Relaxed structures: P63/mmc Ru(10-10) on P63/mmc VP(10-10)

5 cells of Ru(10-10) on 3 of VP(10-10), with [2-423] along [1-21-3]; the film is strained by +3.7% and −2.4% in the plane and −0.3% along its normal. The learned potential PET-MAD placed the film on the substrate, for up to three pairs of terminations. DFT then relaxed up to 6 Å on each side of the interface, with the rest of the substrate held and the rest of the film rigid, and the same atoms of each slab alone.

The strained slab of P63/mmc Ru(10-10) alone (Ru50), relaxed in r2SCAN+rVV10:
50
Lattice="3.1373 6.1953 0 -6.2745 6.1953 0 0 0 23.04" pbc="T T F"
Ru -2.504 3.4 6.575
Ru 0.006 4.638 6.575
Ru 2.516 5.878 6.575
Ru -4.386 7.117 6.575
Ru -1.876 8.356 6.575
Ru -0.307 2.16 7.276
Ru -2.189 5.878 7.276
Ru 0.32 7.117 7.276
Ru -4.072 9.595 7.276
Ru -1.562 10.834 7.276
Ru -1.248 4.019 8.801
Ru 1.261 5.258 8.801
Ru -5.641 6.497 8.801
Ru -3.131 7.736 8.801
Ru -0.621 8.975 8.801
Ru 0.948 2.78 9.554
Ru -3.445 5.258 9.554
Ru -0.935 6.497 9.554
Ru 1.575 7.736 9.554
Ru -2.817 10.214 9.554
Ru -2.503 3.4 11.141
Ru 0.007 4.638 11.141
Ru 2.516 5.878 11.141
Ru -4.386 7.117 11.141
Ru -1.876 8.356 11.141
Ru -0.307 2.161 11.888
Ru -2.19 5.878 11.888
Ru 0.32 7.117 11.888
Ru -4.072 9.595 11.888
Ru -1.562 10.834 11.888
Ru -1.249 4.019 13.477
Ru 1.261 5.258 13.477
Ru -5.641 6.497 13.477
Ru -3.131 7.736 13.477
Ru -0.621 8.975 13.477
Ru 0.948 2.778 14.23
Ru -3.445 5.256 14.23
Ru -0.935 6.495 14.23
Ru 1.575 7.734 14.23
Ru -2.817 10.212 14.23
Ru -2.502 3.398 15.769
Ru 0.008 4.638 15.769
Ru 2.518 5.877 15.769
Ru -4.384 7.116 15.769
Ru -1.874 8.355 15.769
Ru -0.306 2.159 16.419
Ru -2.189 5.877 16.419
Ru 0.321 7.115 16.419
Ru -4.071 9.594 16.419
Ru -1.561 10.833 16.419
